Relaxed structures from a DFT study of Er on Ta's site in Ta2O5 (C2/c)

They can include metastable forms and reference structures, such as a clean host or a free molecule. Learned potentials proposed many of the starting structures, and made any amorphous part.

A periodic cell (ErO50Ta19, charge -2), relaxed in r2SCAN:
70
Lattice="6.4114 -7.3006 0.0282 -7.7548 -2.4335 5.341 -5.068 -7.3006 -5.3974" pbc="T T T"
Ta -0.775 -13.423 -4.122
O -5.609 -7.017 -4.059
Ta -3.626 -10.978 -3.955
Er -3.689 -6.151 -3.97
O -1.827 -14.945 -3.357
O -1.769 -10.086 -3.4
O -4.281 -9.432 -2.862
O 2.018 -11.766 -2.806
O -7.167 -9.981 -2.58
O -0.78 -7.563 -2.558
O -0.75 -12.438 -2.537
O -3.265 -11.784 -2.04
O 3.142 -9.357 -1.978
O -3.266 -6.966 -1.868
Ta -7.851 -8.482 -1.458
O -6.095 -12.579 -1.419
Ta -1.447 -10.964 -1.446
Ta -1.468 -6.053 -1.426
Ta -4.358 -13.409 -1.283
O 0.307 -10.181 -1.306
Ta -4.293 -8.502 -1.266
O -6.071 -7.79 -1.337
Ta 2.103 -6.061 -1.261
O 0.33 -5.368 -1.324
Ta 2.086 -10.895 -1.247
O -8.829 -11.854 -0.767
O -2.434 -14.239 -0.694
O -2.453 -9.39 -0.687
O 3.936 -6.948 -0.688
O -2.465 -4.507 -0.684
O -5.02 -14.866 -0.409
O -4.955 -10.012 -0.154
O 1.454 -7.6 -0.175
O -4.964 -5.122 -0.154
O 1.444 -2.734 -0.153
O -7.831 -14.344 0.113
O -1.433 -11.883 0.145
O -7.82 -9.462 0.101
O -1.446 -2.178 0.118
O -1.414 -7.027 0.16
O -10.258 -10.215 0.55
O -3.954 -12.517 0.663
O -3.954 -7.658 0.697
O 2.414 -5.212 0.665
O -3.943 -2.758 0.718
Ta -8.529 -10.968 1.218
Ta -2.102 -8.542 1.235
Ta -8.534 -6.102 1.23
O -6.728 -11.687 1.285
O -6.746 -6.8 1.317
O -0.343 -4.351 1.339
Ta -2.13 -3.663 1.261
Ta -4.971 -10.981 1.414
O -0.334 -9.254 1.369
Ta 1.433 -8.501 1.441
Ta -4.97 -6.099 1.406
O -3.123 -10.072 1.996
O -9.463 -7.594 2.034
O -3.114 -5.224 1.978
O 0.78 -6.951 2.448
O -5.652 -9.462 2.506
O -5.614 -4.615 2.522
O -2.104 -7.579 2.811
O -8.507 -5.09 2.778
O -4.618 -6.966 3.348
O -4.623 -2.079 3.351
Ta -2.771 -10.916 3.944
Ta -2.756 -6.081 3.936
O -0.987 -10.22 4.047
Ta -5.624 -3.636 4.108

A periodic cell (ErO50Ta19), relaxed in r2SCAN:
70
Lattice="6.4114 -7.3006 0.0282 -7.7548 -2.4335 5.341 -5.068 -7.3006 -5.3974" pbc="T T T"
Ta -0.839 -13.417 -4.15
O -5.726 -7.09 -4.106
Ta -3.611 -10.948 -3.962
Er -3.793 -6.377 -4.028
O -1.74 -10.075 -3.394
O -1.876 -14.944 -3.34
O 2.844 -11.753 -2.862
O -4.261 -9.408 -2.875
O -0.848 -7.439 -2.671
O -7.174 -9.965 -2.564
O -0.717 -12.479 -2.533
O -3.205 -11.792 -2.04
O 3.136 -9.321 -1.945
O -3.295 -6.977 -1.854
Ta -1.442 -10.948 -1.538
O 0.442 -10.345 -1.489
Ta -7.848 -8.45 -1.472
O -6.119 -12.591 -1.408
O 0.267 -5.368 -1.376
O -6.066 -7.786 -1.337
Ta -1.512 -6.128 -1.339
Ta 2.042 -6.046 -1.262
Ta -4.395 -13.407 -1.214
Ta -4.304 -8.536 -1.24
Ta 2.207 -10.86 -1.084
O -8.829 -11.861 -0.776
O -2.408 -9.399 -0.699
O 3.891 -6.946 -0.7
O -2.452 -14.243 -0.623
O -2.428 -4.543 -0.578
O -5.037 -14.84 -0.328
O 1.416 -7.589 -0.164
O -4.934 -5.185 -0.224
O 1.45 -2.749 -0.176
O -4.946 -10.03 -0.147
O -7.842 -14.347 0.13
O -7.791 -9.466 0.074
O -1.459 -2.211 0.143
O -1.369 -11.797 0.16
O -1.389 -7.062 0.21
O -10.244 -10.237 0.498
O -3.933 -12.459 0.629
O -3.946 -7.686 0.707
O 2.39 -5.211 0.654
O -3.959 -2.78 0.651
Ta -8.502 -10.945 1.146
Ta -8.49 -5.903 1.157
O -6.726 -11.716 1.309
Ta -2.115 -8.604 1.27
O -6.795 -6.798 1.308
Ta -2.069 -3.701 1.319
O -0.336 -9.291 1.367
Ta -4.986 -6.13 1.384
O -0.308 -4.379 1.396
Ta -4.997 -10.956 1.46
Ta 1.38 -8.437 1.486
O -3.134 -10.09 2.024
O -3.133 -5.235 1.982
O -9.917 -7.345 2.196
O -5.692 -9.442 2.489
O 0.732 -6.952 2.488
O -5.623 -4.618 2.456
O -2.109 -7.606 2.824
O -8.518 -5.062 2.794
O -4.647 -6.969 3.334
O -4.628 -2.091 3.327
Ta -2.774 -6.114 3.927
Ta -2.767 -10.897 4.005
O -0.971 -10.221 4.081
Ta -5.613 -3.663 4.056

A periodic cell (ErO120Ta47, charge -2), relaxed in r2SCAN:
168
Lattice="-12.8228 0 -0.0563 -3.7247 7.3006 -10.7666 -3.7247 -7.3006 -10.7666" pbc="T T T"
O -8.015 0.299 -20.19
O -10.649 -0.349 -19.521
O -13.139 0.252 -19.004
O -16.001 -0.275 -18.745
O -12.084 -2.1 -18.181
O -18.481 0.328 -18.06
Ta -10.24 -1.191 -17.613
Ta -16.676 1.24 -17.617
O -8.463 -0.504 -17.48
O -14.879 1.926 -17.493
Ta -6.681 -1.204 -17.398
Ta -13.114 1.225 -17.435
O -17.659 -2.104 -16.873
O -11.249 0.346 -16.867
O -17.671 2.796 -16.865
O -7.348 -2.72 -16.294
O -13.747 -0.282 -16.311
O -7.349 2.173 -16.281
O -10.247 -2.17 -16.044
O -16.639 0.268 -16.027
O -10.244 2.701 -16.025
O -12.746 -2.798 -15.508
O -12.746 2.077 -15.494
O -6.344 -0.365 -15.432
Ta -10.899 -3.671 -14.92
O -15.538 -1.952 -14.85
Ta -17.309 -1.232 -14.938
Ta -10.904 1.188 -14.925
Ta -17.327 3.643 -14.929
O -9.124 -4.381 -14.829
O -9.123 0.488 -14.827
O -15.55 2.929 -14.838
Ta -13.769 3.626 -14.759
Ta -7.348 -3.672 -14.718
Ta -13.758 -1.26 -14.735
Ta -7.35 1.196 -14.726
O -11.918 -0.346 -14.196
O -11.905 4.495 -14.191
O -5.519 -2.783 -14.143
O -5.507 2.086 -14.136
O -14.394 -4.528 -13.749
O -14.403 5.117 -13.653
O -8.029 -2.166 -13.612
O -14.443 0.268 -13.642
O -8.015 2.699 -13.604
O -17.325 -5.126 -13.377
O -10.889 -2.709 -13.354
O -17.321 -0.275 -13.36
O -17.321 4.613 -13.359
O -10.894 2.141 -13.348
O -7.016 -4.521 -12.779
O -13.386 -2.058 -12.836
O -7.011 0.346 -12.771
O -13.409 2.76 -12.816
O -7.008 5.223 -12.768
Ta -11.592 -6.063 -12.228
O -9.818 -5.349 -12.158
Ta -5.165 -3.624 -12.192
O -16.246 -2.859 -12.202
Ta -11.612 -1.223 -12.232
O -9.814 -0.493 -12.156
Ta -5.167 1.226 -12.198
O -16.214 1.934 -12.157
Ta -11.56 3.645 -12.237
Ta -5.16 6.121 -12.184
Ta -14.508 -3.697 -12.075
Ta -14.433 1.23 -12.074
O -9.789 4.366 -12.143
Ta -14.414 6.095 -12.065
Ta -8.048 -6.057 -12.041
Ta -8.052 -1.194 -12.045
Ta -8.014 3.673 -12.039
O -12.582 -4.519 -11.491
O -6.196 -2.088 -11.457
O -12.6 0.349 -11.49
O -6.182 2.774 -11.459
O -12.557 5.172 -11.537
O -15.162 -5.148 -11.219
O -15.11 4.547 -10.992
O -8.709 -2.688 -10.921
O -15.103 -0.27 -10.948
O -8.692 2.16 -10.929
O -8.711 7.029 -10.934
O -11.546 -7.037 -10.668
O -11.579 -2.152 -10.657
O -11.568 2.687 -10.659
O -5.173 -4.603 -10.628
O -5.174 0.269 -10.625
O -5.176 5.116 -10.642
O -13.99 6.801 -10.225
O -7.747 -5.2 -10.124
O -14.107 -2.79 -10.137
O -7.683 -0.346 -10.097
O -14.088 2.083 -10.121
O -7.68 4.517 -10.095
Ta -12.264 6.067 -9.552
Ta -5.864 -6.122 -9.519
O -10.487 -4.363 -9.45
Ta -12.276 -3.682 -9.539
Ta -5.848 -1.244 -9.52
Ta -12.25 1.193 -9.546
Ta -5.839 3.627 -9.516
O -10.473 5.329 -9.472
Er -15.179 -6.159 -9.397
Ta -8.717 -3.668 -9.354
O -4.068 -1.933 -9.427
Ta -15.106 -1.249 -9.385
O -10.473 0.484 -9.449
Ta -8.7 1.196 -9.359
O -4.061 2.927 -9.412
Ta -15.103 3.637 -9.396
Ta -8.722 6.063 -9.361
O -6.864 -2.778 -8.779
O -13.273 -0.343 -8.809
O -6.854 2.082 -8.781
O -13.257 4.495 -8.807
O -13.194 -5.172 -8.729
O -9.364 2.704 -8.258
O -3.056 -4.464 -8.209
O -9.374 -2.151 -8.239
O -2.958 0.268 -8.216
O -2.927 5.151 -8.225
O -12.246 -2.669 -7.985
O -5.844 -0.272 -7.952
O -12.25 2.151 -7.971
O -5.836 4.602 -7.954
O -5.857 -5.13 -7.931
O -8.379 -4.525 -7.416
O -14.757 -2.058 -7.429
O -8.35 0.348 -7.416
O -14.763 2.775 -7.438
Ta -12.916 -1.201 -6.857
Ta -12.923 3.663 -6.863
Ta -6.502 -3.646 -6.839
O -11.143 -0.482 -6.752
Ta -6.509 1.228 -6.832
O -11.146 4.367 -6.769
O -4.761 -2.891 -6.687
Ta -9.366 -1.197 -6.663
O -4.732 1.936 -6.741
Ta -9.369 3.661 -6.678
Ta -2.972 -3.613 -6.648
Ta -2.954 1.229 -6.647
O -7.538 -2.089 -6.096
O -13.937 0.352 -6.117
O -7.521 2.774 -6.106
O -10.045 -2.71 -5.565
O -10.026 2.132 -5.603
O -3.621 -0.27 -5.527
O -12.919 -2.158 -5.282
O -6.506 0.26 -5.268
O -12.919 2.697 -5.292
O -9.019 -0.347 -4.728
O -2.61 2.084 -4.697
O -2.604 -2.759 -4.645
Ta -13.593 1.198 -4.172
Ta -7.193 -1.245 -4.148
O -11.816 0.496 -4.073
O -5.408 -1.939 -4.042
Ta -10.044 1.226 -3.992
Ta -3.636 -1.23 -3.949
O -1.785 -0.337 -3.364
O -8.183 2.079 -3.427
O -4.308 0.278 -2.85
O -7.191 -0.274 -2.585
O -9.695 0.351 -2.066
O -12.471 -0.504 -1.381
O -2.493 0.348 -0.71

A periodic cell (ErO120Ta47), relaxed in r2SCAN:
168
Lattice="-12.8228 0 -0.0563 -3.7247 7.3006 -10.7666 -3.7247 -7.3006 -10.7666" pbc="T T T"
O -8.126 0.238 -20.212
Er -19.011 0.929 -20.207
O -10.699 -0.35 -19.504
O -13.17 0.251 -19
O -16.071 -0.132 -18.839
O -12.098 -2.098 -18.174
O -18.513 0.332 -18.023
Ta -10.253 -1.191 -17.603
O -8.473 -0.51 -17.466
Ta -16.708 1.185 -17.516
O -14.92 1.921 -17.525
Ta -6.7 -1.226 -17.364
Ta -13.143 1.222 -17.438
O -11.263 0.352 -16.864
O -17.665 -2.096 -16.848
O -17.614 2.791 -16.76
O -7.363 -2.732 -16.272
O -13.767 -0.265 -16.296
O -7.295 2.142 -16.343
O -10.263 -2.163 -16.028
O -16.615 0.241 -15.969
O -10.217 2.723 -16.041
O -12.762 -2.784 -15.493
O -12.727 2.084 -15.508
O -6.337 -0.37 -15.405
Ta -10.89 1.209 -14.951
Ta -10.923 -3.656 -14.911
Ta -17.341 -1.284 -14.882
Ta -17.233 3.635 -14.875
O -9.153 -4.387 -14.811
O -15.555 -1.969 -14.824
O -9.109 0.509 -14.846
O -15.496 2.908 -14.803
Ta -13.713 3.639 -14.768
Ta -7.386 -3.686 -14.691
Ta -13.791 -1.26 -14.723
Ta -7.336 1.209 -14.732
O -11.916 -0.329 -14.187
O -11.895 4.509 -14.194
O -5.54 -2.806 -14.115
O -5.493 2.108 -14.128
O -14.414 -4.551 -13.694
O -14.41 5.128 -13.687
O -8.039 -2.165 -13.597
O -14.444 0.276 -13.629
O -7.999 2.719 -13.634
O -10.888 2.152 -13.366
O -17.341 -5.135 -13.342
O -10.901 -2.697 -13.334
O -17.333 -0.285 -13.336
O -17.307 4.647 -13.34
O -7.042 -4.525 -12.759
O -13.388 -2.053 -12.824
O -7.019 0.357 -12.78
O -13.395 2.778 -12.816
O -7.002 5.228 -12.789
Ta -11.616 -1.15 -12.306
Ta -11.617 -6.052 -12.226
Ta -5.188 -3.638 -12.16
O -16.273 -2.863 -12.189
O -9.819 -0.473 -12.169
Ta -5.172 1.232 -12.188
O -16.226 1.956 -12.163
Ta -11.545 3.646 -12.235
O -9.777 4.377 -12.152
Ta -5.162 6.147 -12.166
O -9.848 -5.324 -12.149
Ta -14.441 1.263 -12.075
Ta -14.417 6.075 -12.095
Ta -8.093 -6.05 -12.028
Ta -14.541 -3.693 -12.036
Ta -8.051 -1.182 -12.035
Ta -8.007 3.674 -12.048
O -12.606 0.368 -11.491
O -6.186 2.78 -11.456
O -12.552 5.178 -11.534
O -12.605 -4.516 -11.415
O -6.214 -2.089 -11.449
O -15.181 -5.103 -11.104
O -15.109 4.549 -10.999
O -8.739 -2.675 -10.909
O -15.122 -0.22 -10.936
O -8.692 2.165 -10.941
O -8.738 7.029 -10.932
O -11.541 -7.042 -10.68
O -11.556 2.7 -10.655
O -5.188 -4.605 -10.589
O -11.55 -2.056 -10.638
O -5.179 0.273 -10.615
O -5.192 5.122 -10.644
O -13.989 6.795 -10.256
O -14.103 -2.704 -10.16
O -7.791 -5.2 -10.123
O -7.687 -0.339 -10.094
O -14.083 2.112 -10.116
O -7.689 4.523 -10.103
Ta -12.251 -3.465 -9.621
Ta -12.259 6.066 -9.575
Ta -5.949 -6.121 -9.524
Ta -5.852 -1.236 -9.511
Ta -12.251 1.216 -9.535
Ta -5.842 3.634 -9.51
O -10.553 -4.345 -9.428
O -4.064 -1.929 -9.416
Ta -15.128 -1.177 -9.369
O -10.477 0.499 -9.445
Ta -8.706 1.212 -9.363
O -4.059 2.95 -9.401
Ta -15.104 3.657 -9.39
O -10.491 5.321 -9.445
Ta -8.732 6.052 -9.357
Ta -8.759 -3.651 -9.344
O -6.874 -2.787 -8.788
O -13.274 -0.312 -8.787
O -6.857 2.092 -8.778
O -13.259 4.529 -8.788
O -13.658 -4.907 -8.559
O -15.048 -4.459 -8.295
O -9.372 2.711 -8.252
O -9.383 -2.142 -8.234
O -2.973 0.313 -8.207
O -2.925 5.194 -8.231
O -12.263 -2.63 -7.971
O -12.25 2.173 -7.96
O -5.848 4.614 -7.951
O -5.841 -5.161 -7.93
O -5.847 -0.272 -7.94
O -8.359 -4.528 -7.416
O -14.764 -1.998 -7.392
O -8.348 0.36 -7.415
O -14.77 2.802 -7.424
Ta -6.506 -3.653 -6.867
O -4.638 -3.046 -6.855
Ta -12.907 -1.155 -6.822
Ta -6.518 1.244 -6.831
Ta -12.922 3.676 -6.847
O -11.154 4.395 -6.756
Ta -9.353 -1.178 -6.656
O -11.128 -0.464 -6.733
O -4.741 1.955 -6.726
Ta -9.382 3.668 -6.673
Ta -2.963 1.268 -6.626
Ta -2.852 -3.542 -6.49
O -7.501 -2.086 -6.113
O -13.938 0.379 -6.101
O -7.536 2.782 -6.092
O -10.019 -2.711 -5.579
O -10.045 2.148 -5.584
O -3.615 -0.264 -5.524
O -12.917 -2.15 -5.261
O -6.506 0.277 -5.264
O -12.927 2.716 -5.269
O -2.601 -2.768 -4.712
O -9.013 -0.341 -4.724
O -2.625 2.088 -4.677
Ta -13.594 1.218 -4.155
O -5.394 -1.938 -4.079
Ta -7.182 -1.221 -4.149
O -11.827 0.498 -4.06
Ta -10.057 1.233 -3.982
Ta -3.654 -1.168 -3.917
O -1.794 -0.33 -3.36
O -8.207 2.095 -3.406
O -4.353 0.299 -2.868
O -7.182 -0.259 -2.583
O -9.697 0.349 -2.059
O -12.464 -0.48 -1.341
O -2.536 0.356 -0.725

A periodic cell (ErO50Ta19), relaxed in HSE06:
70
Lattice="6.4114 -7.3006 0.0282 -7.7548 -2.4335 5.341 -5.068 -7.3006 -5.3974" pbc="T T T"
Ta -0.859 -13.411 -4.155
O -5.753 -7.075 -4.108
Ta -3.607 -10.938 -3.956
Er -3.797 -6.385 -4.023
O -1.734 -10.064 -3.389
O -1.882 -14.936 -3.329
O -4.247 -9.408 -2.858
O 2.867 -11.763 -2.839
O -0.869 -7.431 -2.692
O -0.728 -12.464 -2.553
O -7.19 -9.957 -2.586
O -3.195 -11.785 -2.05
O 3.14 -9.33 -1.951
O -3.294 -6.992 -1.838
Ta -1.44 -10.948 -1.548
O 0.451 -10.368 -1.482
Ta -7.851 -8.456 -1.475
O -6.123 -12.614 -1.41
O 0.268 -5.404 -1.377
O -6.067 -7.819 -1.341
Ta -1.517 -6.132 -1.341
Ta 2.045 -6.053 -1.261
Ta -4.395 -13.407 -1.208
Ta -4.301 -8.545 -1.228
Ta 2.213 -10.861 -1.076
O -8.825 -11.872 -0.772
O -2.408 -9.406 -0.691
O 3.889 -6.956 -0.697
O -2.448 -14.249 -0.617
O -2.423 -4.551 -0.566
O -5.026 -14.826 -0.331
O -4.918 -5.18 -0.206
O 1.462 -2.744 -0.158
O -4.936 -10.025 -0.125
O 1.429 -7.582 -0.142
O -7.859 -14.356 0.11
O -1.377 -11.799 0.143
O -7.806 -9.47 0.057
O -1.472 -2.218 0.124
O -1.402 -7.066 0.195
O -10.234 -10.25 0.48
O -3.932 -12.453 0.623
O 2.38 -5.201 0.645
O -3.96 -2.775 0.639
O -3.947 -7.684 0.703
Ta -8.502 -10.939 1.144
Ta -8.487 -5.891 1.146
O -6.722 -11.686 1.308
Ta -2.122 -8.6 1.266
O -6.787 -6.766 1.303
Ta -2.069 -3.7 1.314
O -0.341 -9.261 1.369
Ta -4.978 -6.127 1.386
O -0.306 -4.347 1.4
Ta -4.991 -10.953 1.466
Ta 1.378 -8.426 1.497
O -3.13 -10.082 2.031
O -3.128 -5.228 1.987
O -9.924 -7.329 2.217
O -5.68 -9.455 2.508
O 0.741 -6.952 2.5
O -5.607 -4.63 2.469
O -2.121 -7.602 2.807
O -8.525 -5.05 2.772
O -4.652 -6.979 3.325
O -4.634 -2.097 3.323
Ta -2.778 -6.12 3.922
Ta -2.772 -10.904 4.002
O -0.969 -10.254 4.088
Ta -5.606 -3.674 4.055

A periodic cell (ErO50Ta19, charge -2), relaxed in HSE06:
70
Lattice="6.4114 -7.3006 0.0282 -7.7548 -2.4335 5.341 -5.068 -7.3006 -5.3974" pbc="T T T"
Ta -0.798 -13.418 -4.128
O -5.644 -6.991 -4.06
Er -3.692 -6.15 -3.97
Ta -3.625 -10.969 -3.949
O -1.765 -10.078 -3.399
O -1.835 -14.941 -3.347
O 2.026 -11.756 -2.779
O -4.263 -9.43 -2.842
O -0.766 -12.428 -2.554
O -7.179 -9.972 -2.6
O -0.799 -7.554 -2.585
O -3.261 -11.779 -2.053
O 3.145 -9.361 -1.982
O -3.264 -6.979 -1.861
Ta -1.452 -10.969 -1.454
Ta -7.852 -8.488 -1.461
O -6.097 -12.613 -1.42
Ta -1.471 -6.06 -1.427
Ta -4.354 -13.414 -1.279
O 0.305 -10.208 -1.302
Ta -4.286 -8.511 -1.253
O -6.068 -7.824 -1.336
Ta 2.104 -6.067 -1.257
O 0.331 -5.402 -1.324
Ta 2.087 -10.893 -1.235
O -8.822 -11.868 -0.766
O -2.432 -14.251 -0.683
O -2.451 -9.395 -0.679
O 3.933 -6.954 -0.684
O -2.462 -4.517 -0.678
O -5.007 -14.855 -0.423
O 1.467 -7.595 -0.152
O -4.937 -10.01 -0.132
O -4.95 -5.118 -0.135
O 1.458 -2.726 -0.136
O -7.847 -14.353 0.094
O -1.448 -11.888 0.122
O -7.83 -9.471 0.079
O -1.425 -7.033 0.144
O -1.462 -2.183 0.097
O -10.242 -10.228 0.532
O -3.957 -12.518 0.66
O -3.954 -7.653 0.695
O 2.402 -5.2 0.655
O -3.943 -2.749 0.716
Ta -8.531 -10.969 1.209
Ta -2.105 -8.537 1.229
Ta -8.533 -6.095 1.229
O -6.723 -11.656 1.287
O -6.742 -6.766 1.316
O -0.344 -4.313 1.34
Ta -2.137 -3.657 1.255
Ta -4.965 -10.979 1.423
O -0.335 -9.221 1.372
Ta -4.964 -6.094 1.411
Ta 1.436 -8.492 1.451
O -3.12 -10.064 2.002
O -9.445 -7.579 2.046
O -3.111 -5.216 1.982
O -5.641 -9.472 2.524
O 0.794 -6.954 2.463
O -5.597 -4.625 2.537
O -2.118 -7.573 2.792
O -8.517 -5.074 2.76
O -4.621 -6.976 3.342
O -4.624 -2.088 3.348
Ta -2.774 -10.917 3.939
Ta -2.759 -6.089 3.93
O -0.982 -10.254 4.053
Ta -5.615 -3.647 4.111

A periodic cell (ErO50Ta19, charge -1, net moment 1 μB), relaxed in HSE06:
70
Lattice="6.4114 -7.3006 0.0282 -7.7548 -2.4335 5.341 -5.068 -7.3006 -5.3974" pbc="T T T"
Ta -0.808 -13.417 -4.12
O -5.654 -6.989 -4.054
Ta -3.613 -10.918 -3.997
Er -3.696 -6.213 -3.878
O -1.766 -10.072 -3.398
O -1.842 -14.937 -3.34
O 2.022 -11.745 -2.802
O -4.254 -9.408 -2.848
O -0.79 -12.414 -2.551
O -7.19 -9.985 -2.582
O -0.808 -7.554 -2.584
O -3.271 -11.746 -2.053
O 3.154 -9.363 -1.98
O -3.267 -6.982 -1.825
Ta -7.842 -8.509 -1.476
Ta -4.25 -13.278 -1.373
O -6.059 -12.714 -1.356
Ta -1.393 -10.927 -1.444
Ta -1.448 -6.07 -1.414
O 0.339 -10.191 -1.278
O -6.077 -7.818 -1.334
Ta 2.106 -6.068 -1.257
O 0.338 -5.39 -1.317
Ta 2.123 -10.913 -1.243
Ta -4.291 -8.526 -1.233
O -8.82 -11.866 -0.768
O -2.564 -14.298 -0.682
O -2.447 -9.397 -0.675
O 3.929 -6.949 -0.675
O -2.453 -4.514 -0.669
O -4.983 -14.89 -0.439
O 1.443 -2.717 -0.179
O -4.941 -10.027 -0.138
O 1.466 -7.583 -0.147
O -4.941 -5.126 -0.147
O -7.831 -14.362 0.101
O -1.468 -11.919 0.085
O -7.833 -9.461 0.081
O -1.461 -2.182 0.105
O -1.421 -7.031 0.16
O -10.247 -10.219 0.515
O -3.963 -12.521 0.656
O -3.957 -7.663 0.707
O 2.404 -5.177 0.661
O -3.939 -2.747 0.717
Ta -8.53 -10.96 1.199
Ta -2.11 -8.537 1.245
Ta -8.559 -6.094 1.25
O -6.73 -11.651 1.292
O -6.756 -6.759 1.295
Ta -2.126 -3.669 1.254
Ta -4.969 -10.986 1.432
O -0.333 -9.219 1.373
Ta 1.438 -8.512 1.436
Ta -4.977 -6.097 1.402
O -0.33 -4.3 1.371
O -3.124 -10.069 2.005
O -3.097 -5.218 1.983
O -9.457 -7.583 2.061
O -5.642 -9.47 2.525
O 0.8 -6.934 2.465
O -5.591 -4.618 2.52
O -2.114 -7.584 2.81
O -8.514 -5.074 2.766
O -4.615 -6.969 3.347
O -4.637 -2.076 3.334
Ta -2.783 -6.109 3.936
Ta -2.776 -10.909 3.95
O -0.984 -10.246 4.045
Ta -5.617 -3.624 4.084

A periodic cell (ErO50Ta19), relaxed in DD-RSH-CAM:
70
Lattice="6.4114 -7.3006 0.0282 -7.7548 -2.4335 5.341 -5.068 -7.3006 -5.3974" pbc="T T T"
Ta -0.866 -13.411 -4.161
O -5.756 -7.046 -4.108
Er -3.79 -6.383 -4.019
Ta -3.605 -10.933 -3.949
O -1.733 -10.053 -3.381
O -1.883 -14.932 -3.323
O 2.883 -11.768 -2.822
O -4.234 -9.416 -2.841
O -0.89 -7.42 -2.713
O -0.749 -12.452 -2.575
O -7.206 -9.949 -2.605
O -3.19 -11.784 -2.057
O 3.142 -9.339 -1.957
O -3.295 -7.002 -1.834
Ta -1.438 -10.948 -1.555
O 0.457 -10.398 -1.478
Ta -7.853 -8.461 -1.482
O -6.125 -12.643 -1.41
O 0.268 -5.44 -1.374
O -6.068 -7.85 -1.341
Ta -1.523 -6.138 -1.345
Ta 2.046 -6.059 -1.255
Ta -4.393 -13.407 -1.204
Ta -4.3 -8.55 -1.22
Ta 2.218 -10.866 -1.072
O -8.825 -11.881 -0.766
O -2.41 -9.414 -0.684
O 3.886 -6.967 -0.692
O -2.444 -14.255 -0.611
O -2.423 -4.559 -0.559
O -5.01 -14.815 -0.319
O -4.902 -5.171 -0.188
O -4.922 -10.016 -0.105
O 1.442 -7.572 -0.121
O 1.476 -2.737 -0.141
O -7.821 -9.48 0.038
O -7.878 -14.368 0.089
O -1.391 -11.804 0.125
O -1.484 -2.223 0.107
O -1.416 -7.075 0.178
O -10.229 -10.251 0.467
O -3.932 -12.449 0.619
O 2.378 -5.193 0.638
O -3.958 -2.77 0.628
O -3.947 -7.677 0.697
Ta -8.505 -10.935 1.136
Ta -8.486 -5.884 1.136
O -6.722 -11.651 1.31
Ta -2.126 -8.594 1.262
O -6.782 -6.731 1.3
Ta -2.07 -3.694 1.306
O -0.344 -9.23 1.372
Ta -4.972 -6.121 1.392
O -0.305 -4.316 1.403
Ta -4.987 -10.95 1.473
Ta 1.379 -8.424 1.506
O -3.131 -10.073 2.038
O -3.125 -5.219 1.994
O -9.922 -7.324 2.232
O -5.666 -9.465 2.526
O 0.756 -6.961 2.518
O -5.592 -4.639 2.484
O -2.136 -7.593 2.791
O -8.538 -5.04 2.753
O -4.654 -6.988 3.318
O -4.635 -2.105 3.316
Ta -2.782 -6.123 3.916
Ta -2.775 -10.909 3.994
Ta -5.605 -3.681 4.059
O -7.381 -2.985 4.058

A periodic cell (ErO50Ta19, charge -2), relaxed in DD-RSH-CAM:
70
Lattice="6.4114 -7.3006 0.0282 -7.7548 -2.4335 5.341 -5.068 -7.3006 -5.3974" pbc="T T T"
Ta -0.808 -13.414 -4.134
O -5.655 -6.965 -4.061
Er -3.689 -6.152 -3.967
Ta -3.624 -10.962 -3.944
O -1.766 -10.067 -3.394
O -1.836 -14.936 -3.34
O 2.04 -11.765 -2.756
O -4.249 -9.435 -2.825
O -0.784 -12.416 -2.574
O -7.193 -9.965 -2.617
O -0.818 -7.545 -2.608
O -3.259 -11.782 -2.062
O 3.146 -9.367 -1.987
O -3.262 -6.99 -1.859
Ta -1.454 -10.97 -1.461
Ta -7.854 -8.494 -1.467
O -6.1 -12.642 -1.421
Ta -1.474 -6.066 -1.432
Ta -4.352 -13.414 -1.274
O 0.305 -10.236 -1.3
O -6.068 -7.856 -1.337
Ta 2.105 -6.074 -1.251
O 0.33 -5.437 -1.324
Ta 2.089 -10.896 -1.227
Ta -4.284 -8.517 -1.244
O -8.822 -11.878 -0.76
O -2.43 -14.261 -0.675
O -2.452 -9.402 -0.671
O 3.93 -6.962 -0.679
O -2.461 -4.526 -0.669
O -4.992 -14.844 -0.411
O -4.921 -10.002 -0.112
O 1.481 -7.586 -0.132
O -4.936 -5.108 -0.117
O 1.472 -2.719 -0.122
O -7.864 -14.363 0.075
O -1.464 -11.896 0.102
O -7.842 -9.483 0.061
O -1.437 -7.041 0.129
O -1.477 -2.19 0.08
O -10.234 -10.23 0.519
O 2.397 -5.19 0.647
O -3.957 -12.511 0.655
O -3.953 -7.645 0.689
O -3.942 -2.741 0.712
Ta -8.53 -10.969 1.2
Ta -2.107 -8.531 1.224
Ta -8.533 -6.088 1.223
Ta -2.139 -3.652 1.249
O -6.719 -11.627 1.29
O -6.741 -6.734 1.315
O -0.343 -4.281 1.342
Ta -4.96 -10.975 1.431
O -0.335 -9.19 1.373
Ta -4.961 -6.091 1.416
Ta 1.438 -8.489 1.46
O -3.12 -10.054 2.009
O -3.111 -5.207 1.988
O -9.438 -7.565 2.056
O -5.628 -9.482 2.541
O 0.809 -6.962 2.481
O -5.581 -4.635 2.551
O -8.531 -5.062 2.742
O -2.131 -7.564 2.776
O -4.623 -6.985 3.334
O -4.624 -2.096 3.342
Ta -2.777 -10.921 3.933
Ta -2.763 -6.094 3.924
O -0.981 -10.285 4.054
Ta -5.613 -3.655 4.113
